Relaxed structures: P21/c LaTaO4(100) on Fd-3m Si(100)

2 cells of LaTaO4(100) on 6 of Si(100), with [001] along [011]; the film is strained by +3.6% and −1.5% in the plane and −1.0% along its normal. The learned potential PET-MAD placed the film on the substrate, for up to three pairs of terminations. DFT then relaxed up to 6 Å on each side of the interface, with the rest of the substrate held and the rest of the film rigid, and the same atoms of each slab alone.

The interface (12 H, 24 La, 96 O, 102 Si and 24 Ta atoms), relaxed in r2SCAN+rVV10:
258
Lattice="7.6806 0 0 0 11.5209 0 0 0 60.48" pbc="T T F"
H 1.923 1.66 7.646
H 5.763 1.66 7.646
H 1.923 5.5 7.646
H 5.763 5.5 7.646
H 1.923 9.34 7.646
H 5.763 9.34 7.646
H 1.915 3.691 8.796
H 5.755 3.691 8.796
H 1.915 7.531 8.796
H 5.755 7.531 8.796
H 1.915 11.371 8.796
H 5.755 11.371 8.796
Si 1.92 2.223 9.02
Si 5.76 2.223 9.02
Si 1.92 6.063 9.02
Si 5.76 6.063 9.02
Si 1.92 9.904 9.02
Si 5.76 9.904 9.02
Si 3.839 1.896 10.311
Si 7.679 1.896 10.311
Si 3.839 5.736 10.311
Si 7.679 5.736 10.311
Si 3.839 9.576 10.311
Si 7.679 9.576 10.311
Si 0 3.818 11.668
Si 3.841 3.818 11.668
Si 0 7.658 11.668
Si 3.841 7.658 11.668
Si 0 11.498 11.668
Si 3.841 11.498 11.668
Si 1.92 0.002 13.024
Si 5.76 0.002 13.024
Si 1.92 3.842 13.024
Si 5.76 3.842 13.024
Si 1.92 7.683 13.024
Si 5.76 7.683 13.024
Si 1.92 1.92 14.378
Si 5.76 1.92 14.378
Si 1.92 5.76 14.378
Si 5.76 5.76 14.378
Si 1.92 9.601 14.378
Si 5.76 9.601 14.378
Si 0 1.92 15.736
Si 3.84 1.92 15.736
Si 0 5.76 15.736
Si 3.84 5.76 15.736
Si 0 9.601 15.736
Si 3.84 9.601 15.736
Si 0 0 17.094
Si 3.84 0 17.094
Si 0 3.84 17.094
Si 3.84 3.84 17.094
Si 0 7.681 17.094
Si 3.84 7.681 17.094
Si 1.92 0 18.452
Si 5.76 0 18.452
Si 1.92 3.84 18.452
Si 5.76 3.84 18.452
Si 1.92 7.681 18.452
Si 5.76 7.681 18.452
Si 1.92 1.92 19.809
Si 5.76 1.92 19.809
Si 1.92 5.76 19.809
Si 5.76 5.76 19.809
Si 1.92 9.601 19.809
Si 5.76 9.601 19.809
Si 0 1.92 21.167
Si 3.84 1.92 21.167
Si 0 5.76 21.167
Si 3.84 5.76 21.167
Si 0 9.601 21.167
Si 3.84 9.601 21.167
Si 0 0 22.525
Si 3.84 0 22.525
Si 0 3.84 22.525
Si 3.84 3.84 22.525
Si 0 7.681 22.525
Si 3.84 7.681 22.525
Si 1.92 0 23.883
Si 5.76 0 23.883
Si 1.92 3.84 23.883
Si 5.76 3.84 23.883
Si 1.92 7.681 23.883
Si 5.76 7.681 23.883
Si 1.92 1.92 25.24
Si 5.76 1.92 25.24
Si 1.92 5.76 25.24
Si 5.76 5.76 25.24
Si 1.92 9.601 25.24
Si 5.76 9.601 25.24
Si 3.839 1.952 26.517
Si 0.009 1.928 26.63
Si 3.824 5.726 26.624
Si -0.001 5.821 26.626
Si 0.008 9.507 26.609
Si 3.831 9.629 26.614
Si 3.914 0.11 27.89
Si 0.059 11.436 27.888
Si 3.866 3.755 27.966
Si 7.659 3.906 27.958
Si 3.765 7.68 27.951
Si 0.056 7.672 28.151
Si 1.988 0.081 29.22
Si 1.911 3.862 29.269
Si 5.652 7.629 29.289
Si 5.84 11.519 29.25
Si 5.767 3.798 29.39
Si 2.03 7.745 29.65
Si 5.286 9.621 30.443
Si 1.381 1.933 30.462
Si 6.679 1.782 30.565
Si 5.121 5.736 30.578
Si 2.94 9.97 30.606
Si 2.742 5.6 30.653
O 6.431 1.638 32.275
O 2.53 5.047 32.306
O 2.707 10.445 32.262
O 6.67 7.472 32.638
La 4.872 3.563 32.657
La 0.969 8.723 32.816
O 6.993 4.622 32.965
O 3.088 7.573 32.959
O 3.218 1.875 33.052
La 1.016 3.1 33.148
O 7.012 10.368 33.08
La 4.862 9.065 33.29
Ta 2.845 0.33 33.996
Ta 6.663 0.406 34.029
O 0.937 0.822 33.982
Ta 6.692 6.164 34.003
O 4.767 11.394 34.049
O 4.772 5.611 34.079
Ta 2.846 6.097 34.094
O 0.954 6.6 34.206
O 6.325 2.333 34.804
O 2.435 9.914 34.814
O 2.469 4.202 34.852
O 6.191 7.948 35.054
O 3.023 1.234 35.707
O 6.977 5.152 35.74
O 3.179 7.119 35.716
O 6.906 11.027 35.726
O 0.75 2.766 36.463
Ta 2.682 3.16 36.547
Ta 6.518 3.352 36.49
O 4.568 3.689 36.49
O 0.74 8.583 36.498
Ta 2.689 8.963 36.517
O 4.574 9.557 36.462
Ta 6.53 9.104 36.558
La 4.502 0.256 37.816
La 0.667 0.511 37.822
O 6.251 1.904 37.768
O 2.439 4.61 37.786
La 4.502 6.016 37.816
La 0.667 6.271 37.822
O 6.251 7.664 37.768
O 2.439 10.371 37.786
O 2.764 1.945 38.126
O 6.607 4.582 38.121
O 2.764 7.706 38.126
O 6.607 10.343 38.121
O 0.499 1.704 39.844
O 0.499 7.464 39.844
O 4.332 4.823 39.852
O 4.332 10.583 39.852
O 4.694 1.736 40.197
La 2.595 3.134 40.155
La 6.437 3.396 40.163
O 0.823 4.801 40.191
O 4.694 7.496 40.197
La 2.595 8.895 40.155
La 6.437 9.156 40.163
O 0.823 10.562 40.191
Ta 4.415 0.305 41.446
Ta 4.415 6.065 41.446
Ta 0.581 0.464 41.451
O 2.517 0.894 41.465
O 6.35 5.64 41.486
Ta 0.581 6.224 41.451
O 2.517 6.654 41.465
O 6.35 11.401 41.486
O 0.064 2.287 42.279
O 3.881 4.248 42.291
O 0.064 8.048 42.279
O 3.881 10.009 42.291
O 4.677 1.367 43.076
O 0.863 5.161 43.072
O 4.677 7.128 43.076
O 0.863 10.922 43.072
O 2.228 2.754 43.898
Ta 4.165 3.186 43.914
Ta 0.332 3.343 43.917
O 6.075 3.757 43.885
O 2.228 8.514 43.898
Ta 4.165 8.946 43.914
Ta 0.332 9.103 43.917
O 6.075 9.517 43.885
La 5.988 0.256 45.205
La 2.153 0.511 45.211
O 0.057 1.904 45.157
O 3.925 4.61 45.175
La 5.988 6.016 45.205
La 2.153 6.271 45.211
O 0.057 7.664 45.157
O 3.925 10.371 45.175
O 4.25 1.945 45.515
O 0.413 4.582 45.511
O 4.25 7.706 45.515
O 0.413 10.343 45.511
O 1.985 1.704 47.233
O 5.819 4.823 47.241
O 1.985 7.464 47.233
O 5.819 10.583 47.241
La 4.081 3.134 47.544
La 4.081 8.895 47.544
O 6.18 1.736 47.586
La 0.243 3.396 47.552
O 2.309 4.801 47.58
O 6.18 7.496 47.586
La 0.243 9.156 47.552
O 2.309 10.562 47.58
Ta 5.881 0.281 48.835
Ta 2.039 0.49 48.836
Ta 5.881 6.041 48.835
Ta 2.039 6.25 48.836
O 4.001 0.898 48.885
O 0.159 5.631 48.905
O 4.001 6.659 48.885
O 0.159 11.391 48.905
O 1.598 2.227 49.752
O 5.434 4.313 49.762
O 1.598 7.987 49.752
O 5.434 10.073 49.762
O 6.193 1.397 50.416
O 2.363 5.139 50.416
O 6.193 7.158 50.416
O 2.363 10.899 50.416
O 3.798 2.822 51.33
O 7.64 3.707 51.326
O 3.798 8.582 51.33
O 7.64 9.467 51.326
Ta 5.722 3.203 51.483
Ta 1.881 3.329 51.481
Ta 5.722 8.963 51.483
Ta 1.881 9.09 51.481
La 7.565 0.313 52.137
La 3.727 0.459 52.146
La 7.565 6.073 52.137
La 3.727 6.22 52.146
O 1.698 1.765 52.544
O 1.698 7.526 52.544
O 5.541 4.764 52.553
O 5.541 10.525 52.553
O 5.85 1.883 52.849
O 2.009 4.648 52.846
O 5.85 7.643 52.849
O 2.009 10.408 52.846

The strained slab of P21/c LaTaO4(100) alone (24 La, 96 O and 24 Ta atoms), relaxed in r2SCAN+rVV10:
144
Lattice="7.6806 0 0 0 11.5209 0 0 0 33.6" pbc="T T F"
O 6.538 1.768 6.631
O 2.699 4.769 6.638
O 6.538 7.528 6.631
O 2.699 10.529 6.639
O 3.027 1.887 6.942
O 6.868 4.654 6.934
O 3.027 7.648 6.942
O 6.868 10.414 6.934
La 4.821 3.355 7.347
La 4.822 9.116 7.347
La 0.976 3.184 7.351
La 0.977 8.945 7.35
Ta 2.824 0.319 8.004
Ta 6.665 0.46 8
Ta 2.824 6.079 8.004
Ta 6.665 6.22 8
O 0.919 0.842 8.156
O 4.76 5.699 8.158
O 0.919 6.603 8.156
O 4.76 11.459 8.158
O 6.222 2.265 9.061
O 2.366 4.279 9.072
O 6.222 8.026 9.061
O 2.367 10.039 9.072
O 3.132 1.422 9.733
O 6.974 5.109 9.723
O 3.132 7.183 9.733
O 6.974 10.87 9.723
O 0.736 2.756 10.575
O 4.577 3.783 10.558
O 0.736 8.516 10.575
O 4.577 9.543 10.558
Ta 2.702 3.164 10.651
Ta 6.541 3.374 10.651
Ta 2.702 8.924 10.651
Ta 6.541 9.135 10.651
La 4.492 0.262 11.936
La 0.657 0.517 11.942
O 6.241 1.91 11.889
O 2.429 4.616 11.906
La 4.492 6.022 11.936
La 0.657 6.278 11.942
O 6.241 7.671 11.889
O 2.429 10.377 11.906
O 2.753 1.952 12.247
O 6.597 4.589 12.242
O 2.753 7.712 12.247
O 6.597 10.349 12.242
O 0.489 1.71 13.965
O 4.322 4.829 13.972
O 0.489 7.47 13.965
O 4.322 10.59 13.972
O 4.684 1.742 14.318
La 2.585 3.14 14.276
La 6.427 3.402 14.283
O 0.812 4.807 14.312
O 4.684 7.503 14.318
La 2.585 8.901 14.276
La 6.427 9.162 14.283
O 0.812 10.568 14.312
Ta 4.404 0.311 15.567
Ta 0.571 0.47 15.572
O 2.507 0.9 15.585
O 6.34 5.647 15.606
Ta 4.404 6.071 15.567
Ta 0.571 6.231 15.572
O 2.507 6.66 15.585
O 6.34 11.407 15.606
O 0.053 2.294 16.399
O 3.871 4.255 16.411
O 0.053 8.054 16.399
O 3.871 10.015 16.411
O 4.667 1.373 17.197
O 0.853 5.168 17.192
O 4.667 7.134 17.197
O 0.853 10.928 17.192
O 2.218 2.76 18.019
Ta 4.155 3.192 18.035
Ta 0.322 3.349 18.038
O 6.065 3.763 18.005
O 2.218 8.52 18.019
Ta 4.155 8.952 18.035
Ta 0.322 9.109 18.038
O 6.065 9.523 18.005
La 5.978 0.262 19.325
La 2.143 0.517 19.331
O 0.047 1.91 19.278
O 3.915 4.616 19.295
La 5.978 6.022 19.325
La 2.143 6.278 19.331
O 0.047 7.671 19.278
O 3.915 10.377 19.295
O 4.24 1.952 19.636
O 0.403 4.589 19.631
O 4.24 7.712 19.636
O 0.403 10.349 19.631
O 1.975 1.71 21.354
O 5.808 4.829 21.361
O 1.975 7.47 21.354
O 5.808 10.59 21.361
O 6.17 1.742 21.706
La 4.071 3.14 21.665
La 0.232 3.402 21.672
O 2.299 4.807 21.701
O 6.17 7.503 21.706
La 4.071 8.901 21.665
La 0.232 9.162 21.672
O 2.299 10.568 21.701
Ta 5.87 0.287 22.955
Ta 2.029 0.496 22.956
O 3.991 0.904 23.006
O 0.149 5.637 23.026
Ta 5.87 6.048 22.955
Ta 2.029 6.256 22.956
O 3.991 6.665 23.006
O 0.149 11.397 23.026
O 1.588 2.233 23.872
O 5.424 4.319 23.883
O 1.588 7.993 23.872
O 5.424 10.079 23.883
O 6.183 1.404 24.537
O 2.353 5.145 24.536
O 6.183 7.164 24.537
O 2.353 10.906 24.536
O 7.629 3.713 25.447
O 7.629 9.474 25.447
O 3.788 2.828 25.451
O 3.788 8.588 25.451
Ta 5.711 3.209 25.604
Ta 1.871 3.335 25.601
Ta 5.711 8.97 25.604
Ta 1.871 9.096 25.601
La 7.555 0.319 26.258
La 3.717 0.465 26.266
La 7.555 6.079 26.258
La 3.717 6.226 26.266
O 1.687 1.772 26.665
O 5.531 4.771 26.674
O 1.687 7.532 26.665
O 5.531 10.531 26.674
O 5.84 1.889 26.97
O 1.999 4.654 26.966
O 5.84 7.65 26.97
O 1.999 10.414 26.966
